Relaxed crystal structures

ScSb3Se6 (P21/m), relaxed in r2SCAN+rVV10:
{"group": "P2_1/m", "cell": {"a": 11.547, "b": 3.886, "c": 12.068, "beta": 99.51}, "sites": [["Sc", "2e", 0.1823, 0.25, 0.0235], ["Sb", "2e", 0.3398, 0.25, 0.4081], ["Sb", "2e", 0.5777, 0.25, 0.1629], ["Sb", "2e", 0.9811, 0.25, 0.7097], ["Se", "2e", 0.1156, 0.25, 0.4422], ["Se", "2e", 0.2644, 0.25, 0.7941], ["Se", "2e", 0.6239, 0.25, 0.441], ["Se", "2e", 0.6284, 0.25, 0.9616], ["Se", "2e", 0.7909, 0.25, 0.7987], ["Se", "2e", 0.9577, 0.25, 0.0995]]}
